Relaxed structures from a DFT study of gaseous Ir(O2CH)2; name: bis(formato)iridium

They can include metastable forms and fragments. An ion may have rearranged or come apart. Learned potentials proposed many of the starting structures.

The neutral form of Ir(O2CH)2 (2 C, 2 H, 1 Ir and 4 O atoms, doublet), relaxed in ωB97X-D3(BJ):
9
pbc="F F F"
Ir 0.001 0 0.001
O 0.538 -1.901 -0.572
C 1.345 -1.423 -1.422
O 1.413 -0.161 -1.486
H 1.951 -2.067 -2.066
O -1.411 0.161 1.488
C -1.346 1.424 1.421
O -0.538 1.901 0.571
H -1.954 2.067 2.063

The cation of Ir(O2CH)2 (2 C, 2 H, 1 Ir and 4 O atoms, charge +1, triplet), relaxed in ωB97X-D3(BJ):
9
pbc="F F F"
Ir -0.002 0 -0.002
O 0.514 -1.865 -0.564
C 1.342 -1.411 -1.421
O 1.388 -0.137 -1.454
H 1.951 -2.05 -2.063
O -1.388 0.137 1.455
C -1.342 1.411 1.422
O -0.517 1.865 0.562
H -1.947 2.05 2.067

The anion of Ir(O2CH)2 (2 C, 2 H, 1 Ir and 4 O atoms, charge -1, singlet), relaxed in ωB97X-D3(BJ):
9
pbc="F F F"
Ir 0 0 0
O 0.544 -1.958 -0.657
C 1.366 -1.453 -1.463
O 1.488 -0.202 -1.519
H 1.975 -2.101 -2.116
O -1.49 0.203 1.518
C -1.366 1.453 1.463
O -0.543 1.958 0.658
H -1.974 2.101 2.117
